Relaxed structures: F-43m GaAs(110) on R-3m TlSbTe2(10-14)

6 cells of GaAs(110) on 3 of TlSbTe2(10-14), with [1-1-1] along [20-2-1]; the film is strained by −3.6% and −4.9% in the plane and +2.6% along its normal. The learned potential PET-MAD placed the film on the substrate, for up to three pairs of terminations. DFT then relaxed up to 6 Å on each side of the interface, with the rest of the substrate held and the rest of the film rigid, and the same atoms of each slab alone.

The interface (72 As, 72 Ga, 21 Sb, 42 Te and 21 Tl atoms), relaxed in r2SCAN+rVV10:
228
Lattice="0 9.302 0 -13.3457 0 0 0 0 60.48" pbc="T T F"
Tl -8.901 5.963 7.65
Tl -4.453 5.963 7.65
Tl -0.004 5.963 7.65
Te -11.13 8.529 7.62
Te -6.682 8.529 7.62
Te -2.233 8.529 7.62
Sb -8.899 1.208 7.902
Sb -4.45 1.208 7.902
Sb -0.002 1.208 7.902
Te -11.131 3.542 7.867
Te -6.682 3.542 7.867
Te -2.234 3.542 7.867
Te -8.904 1.358 10.754
Te -4.455 1.358 10.754
Te -0.007 1.358 10.754
Sb -11.129 3.582 10.784
Sb -6.681 3.582 10.784
Sb -2.232 3.582 10.784
Tl -11.124 8.142 10.905
Tl -6.676 8.142 10.905
Tl -2.227 8.142 10.905
Te -8.902 5.654 10.98
Te -4.454 5.654 10.98
Te -0.005 5.654 10.98
Te -11.121 3.304 14.012
Te -6.673 3.304 14.012
Te -2.224 3.304 14.012
Tl -8.897 0.792 14.135
Tl -4.449 0.792 14.135
Tl 0 0.792 14.135
Sb -8.897 5.443 14.135
Sb -4.449 5.443 14.135
Sb 0 5.443 14.135
Te -11.121 7.583 14.258
Te -6.673 7.583 14.258
Te -2.224 7.583 14.258
Te -8.897 5.431 17.223
Te -4.449 5.431 17.223
Te 0 5.431 17.223
Tl -11.121 2.92 17.347
Tl -6.673 2.92 17.347
Tl -2.224 2.92 17.347
Sb -11.121 7.571 17.347
Sb -6.673 7.571 17.347
Sb -2.224 7.571 17.347
Te -8.897 0.408 17.47
Te -4.449 0.408 17.47
Te 0 0.408 17.47
Te -11.121 7.558 20.435
Te -6.673 7.558 20.435
Te -2.224 7.558 20.435
Sb -8.897 0.396 20.558
Sb -4.449 0.396 20.558
Sb 0 0.396 20.558
Tl -8.897 5.047 20.558
Tl -4.449 5.047 20.558
Tl 0 5.047 20.558
Te -11.121 2.536 20.682
Te -6.673 2.536 20.682
Te -2.224 2.536 20.682
Te -4.478 0.225 23.509
Te -13.273 0.275 23.638
Te -8.903 0.297 23.611
Sb -11.08 2.531 23.61
Tl -11.104 6.922 23.602
Sb -6.746 2.422 23.67
Sb -2.115 2.22 23.766
Te -8.841 4.531 23.898
Te -4.423 4.54 23.936
Te -0.036 4.507 23.927
Tl -2.208 7.114 23.982
Tl -6.709 7.034 24.477
Te -2.024 2.067 26.638
Sb -4.117 3.998 26.729
Te -11.169 6.691 26.69
Tl -4.485 8.935 26.885
Tl -9.217 0.265 26.99
Te -6.334 2.198 27.128
Sb -13.302 4.788 27.081
Te -2.352 6.478 27.497
Te -11.42 2.493 27.772
Sb -9.276 4.442 28.154
Te -7.121 7.098 28.3
Tl -13.067 8.537 28.341
As -1.63 2.535 29.837
Ga -6.151 3.051 29.818
As -8.406 2.334 29.943
As -12.717 5.487 29.909
As -5.811 5.5 29.937
As -10.502 8.408 29.918
As -3.861 8.779 29.863
Ga -3.53 6.426 29.988
Ga -10.365 5.985 30.062
Ga -8.235 9.113 30.103
Ga -12.681 3.107 30.19
Ga -1.678 0.246 30.392
As -4.889 2.454 31.921
Ga -4.771 0.057 32.028
Ga -2.56 3.083 32.003
As -2.627 5.475 32.042
Ga -0.348 6.154 32.034
Ga -11.38 9.202 32.03
As -11.494 2.287 32.115
Ga -9.218 3.013 32.129
As -9.23 5.391 32.12
Ga -6.955 6.144 32.078
As -7.022 8.54 32.106
As -0.351 8.544 32.122
As -1.533 2.373 34.105
Ga -12.589 3.058 34.131
Ga -5.876 3.067 34.09
As -12.61 5.44 34.103
As -5.913 5.443 34.139
Ga -10.326 6.148 34.133
Ga -3.659 6.213 34.12
As -10.393 8.521 34.135
As -3.729 8.595 34.101
Ga -8.13 9.242 34.148
As -8.138 2.309 34.156
Ga -1.449 9.298 34.153
As -11.496 2.342 36.178
As -4.823 2.342 36.178
Ga -9.23 3.073 36.178
Ga -2.557 3.073 36.178
As -9.272 5.443 36.178
As -2.599 5.443 36.178
Ga -7.005 6.173 36.178
Ga -0.333 6.173 36.178
As -7.048 8.544 36.178
As -0.375 8.544 36.178
Ga -11.454 9.274 36.178
Ga -4.781 9.274 36.178
As -8.16 2.342 38.228
As -1.487 2.342 38.228
Ga -12.566 3.073 38.229
Ga -5.893 3.073 38.229
As -12.608 5.443 38.228
As -5.935 5.443 38.228
Ga -10.342 6.173 38.229
Ga -3.669 6.173 38.229
As -10.384 8.544 38.228
As -3.711 8.544 38.228
Ga -8.118 9.274 38.229
Ga -1.445 9.274 38.229
As -11.496 2.342 40.279
As -4.823 2.342 40.279
Ga -9.23 3.073 40.279
Ga -2.557 3.073 40.279
As -9.272 5.443 40.279
As -2.599 5.443 40.279
Ga -7.005 6.173 40.279
Ga -0.333 6.173 40.279
As -7.048 8.544 40.279
As -0.375 8.544 40.279
Ga -11.454 9.274 40.279
Ga -4.781 9.274 40.279
As -8.16 2.342 42.329
As -1.487 2.342 42.329
Ga -12.566 3.073 42.329
Ga -5.893 3.073 42.329
As -12.608 5.443 42.329
As -5.935 5.443 42.329
Ga -10.342 6.173 42.329
Ga -3.669 6.173 42.329
As -10.384 8.544 42.329
As -3.711 8.544 42.329
Ga -8.118 9.274 42.329
Ga -1.445 9.274 42.329
As -11.496 2.342 44.379
As -4.823 2.342 44.379
Ga -9.23 3.073 44.38
Ga -2.557 3.073 44.38
As -9.272 5.443 44.379
As -2.599 5.443 44.379
Ga -7.005 6.173 44.38
Ga -0.333 6.173 44.38
As -7.048 8.544 44.379
As -0.375 8.544 44.379
Ga -11.454 9.274 44.38
Ga -4.781 9.274 44.38
As -8.16 2.342 46.43
As -1.487 2.342 46.43
Ga -12.566 3.073 46.43
Ga -5.893 3.073 46.43
As -12.608 5.443 46.43
As -5.935 5.443 46.43
Ga -10.342 6.173 46.43
Ga -3.669 6.173 46.43
As -10.384 8.544 46.43
As -3.711 8.544 46.43
Ga -8.118 9.274 46.43
Ga -1.445 9.274 46.43
As -11.517 2.362 48.503
As -4.844 2.362 48.503
Ga -9.242 3.085 48.451
Ga -2.569 3.085 48.451
As -9.293 5.462 48.503
As -2.62 5.462 48.503
Ga -7.018 6.186 48.451
Ga -0.345 6.186 48.451
As -7.069 8.563 48.503
As -0.396 8.563 48.503
Ga -11.466 9.287 48.451
Ga -4.793 9.287 48.451
As -8.155 2.353 50.488
As -1.482 2.353 50.488
As -12.603 5.454 50.488
As -5.931 5.454 50.488
As -10.379 8.555 50.488
As -3.706 8.555 50.488
Ga -12.544 3.072 50.634
Ga -5.871 3.072 50.634
Ga -10.32 6.173 50.634
Ga -3.647 6.173 50.634
Ga -8.095 9.274 50.634
Ga -1.423 9.274 50.634
Ga -11.793 0.224 52.156
Ga -5.12 0.224 52.156
Ga -9.569 3.325 52.156
Ga -2.896 3.325 52.156
Ga -7.344 6.425 52.156
Ga -0.671 6.425 52.156
As -11.67 2.481 52.865
As -4.997 2.481 52.865
As -9.446 5.582 52.865
As -2.773 5.582 52.865
As -7.222 8.682 52.865
As -0.549 8.682 52.865

The strained slab of F-43m GaAs(110) alone (72 As and 72 Ga atoms), relaxed in r2SCAN+rVV10:
144
Lattice="0 9.302 0 -13.3457 0 0 0 0 38.4" pbc="T T F"
As -8.322 2.462 7.628
As -1.649 2.461 7.629
As -12.77 5.563 7.629
As -6.099 5.562 7.628
As -10.546 8.664 7.629
As -3.873 8.662 7.629
Ga -8.444 0.204 8.344
Ga -1.772 0.204 8.344
Ga -12.893 3.305 8.344
Ga -6.22 3.305 8.344
Ga -10.668 6.406 8.344
Ga -3.997 6.404 8.344
Ga -9.194 3.048 9.864
Ga -2.522 3.047 9.864
Ga -6.97 6.148 9.864
Ga -0.297 6.148 9.864
Ga -11.419 9.249 9.864
Ga -4.746 9.248 9.864
As -11.481 2.332 10.012
As -4.808 2.332 10.012
As -9.257 5.433 10.012
As -2.584 5.432 10.012
As -7.033 8.533 10.012
As -0.36 8.533 10.012
As -8.174 2.348 11.993
As -1.501 2.348 11.993
As -12.622 5.449 11.993
As -5.95 5.449 11.993
As -10.398 8.55 11.993
As -3.725 8.549 11.993
Ga -12.568 3.069 12.054
Ga -5.895 3.069 12.054
Ga -10.344 6.169 12.054
Ga -3.671 6.169 12.054
Ga -8.12 9.27 12.054
Ga -1.447 9.27 12.054
As -11.485 2.331 14.076
As -4.812 2.331 14.076
Ga -9.218 3.061 14.077
Ga -2.546 3.061 14.077
As -9.261 5.431 14.076
As -2.588 5.431 14.076
Ga -6.994 6.162 14.077
Ga -0.321 6.162 14.077
As -7.036 8.532 14.076
As -0.363 8.532 14.076
Ga -11.443 9.262 14.077
Ga -4.77 9.262 14.077
As -8.148 2.331 16.127
As -1.476 2.331 16.127
Ga -12.555 3.061 16.127
Ga -5.882 3.061 16.127
As -12.597 5.431 16.127
As -5.924 5.431 16.127
Ga -10.331 6.162 16.127
Ga -3.658 6.162 16.127
As -10.373 8.532 16.127
As -3.7 8.532 16.127
Ga -8.106 9.262 16.127
Ga -1.433 9.262 16.127
As -11.485 2.331 18.177
As -4.812 2.331 18.177
Ga -9.218 3.061 18.177
Ga -2.546 3.061 18.177
As -9.261 5.431 18.177
As -2.588 5.431 18.177
Ga -6.994 6.162 18.177
Ga -0.321 6.162 18.177
As -7.036 8.532 18.177
As -0.363 8.532 18.177
Ga -11.443 9.262 18.177
Ga -4.77 9.262 18.177
As -8.148 2.331 20.227
As -1.476 2.331 20.227
Ga -12.555 3.061 20.227
Ga -5.882 3.061 20.227
As -12.597 5.431 20.227
As -5.924 5.431 20.227
Ga -10.331 6.162 20.227
Ga -3.658 6.162 20.227
As -10.373 8.532 20.227
As -3.7 8.532 20.227
Ga -8.106 9.262 20.227
Ga -1.433 9.262 20.227
As -11.485 2.331 22.278
As -4.812 2.331 22.278
Ga -9.218 3.061 22.278
Ga -2.546 3.061 22.278
As -9.261 5.431 22.278
As -2.588 5.431 22.278
Ga -6.994 6.162 22.278
Ga -0.321 6.162 22.278
As -7.036 8.532 22.278
As -0.363 8.532 22.278
Ga -11.443 9.262 22.278
Ga -4.77 9.262 22.278
As -8.148 2.331 24.328
As -1.476 2.331 24.328
Ga -12.555 3.061 24.328
Ga -5.882 3.061 24.328
As -12.597 5.431 24.328
As -5.924 5.431 24.328
Ga -10.331 6.162 24.328
Ga -3.658 6.162 24.328
As -10.373 8.532 24.328
As -3.7 8.532 24.328
Ga -8.106 9.262 24.328
Ga -1.433 9.262 24.328
Ga -9.23 3.073 26.349
Ga -2.558 3.073 26.349
Ga -7.006 6.174 26.349
Ga -0.333 6.174 26.349
Ga -11.455 9.275 26.349
Ga -4.782 9.275 26.349
As -11.506 2.35 26.401
As -4.833 2.35 26.401
As -9.281 5.45 26.401
As -2.609 5.45 26.401
As -7.057 8.551 26.401
As -0.384 8.551 26.401
As -8.143 2.341 28.386
As -1.471 2.341 28.386
As -12.592 5.442 28.386
As -5.919 5.442 28.386
As -10.368 8.543 28.386
As -3.695 8.543 28.386
Ga -12.533 3.06 28.532
Ga -5.86 3.06 28.532
Ga -10.309 6.161 28.532
Ga -3.636 6.161 28.532
Ga -8.084 9.262 28.532
Ga -1.411 9.262 28.532
Ga -11.782 0.212 30.054
Ga -5.109 0.212 30.054
Ga -9.557 3.313 30.054
Ga -2.885 3.313 30.054
Ga -7.333 6.413 30.054
Ga -0.66 6.413 30.054
As -11.659 2.469 30.763
As -4.986 2.469 30.763
As -9.435 5.57 30.763
As -2.762 5.57 30.763
As -7.21 8.671 30.763
As -0.537 8.671 30.763
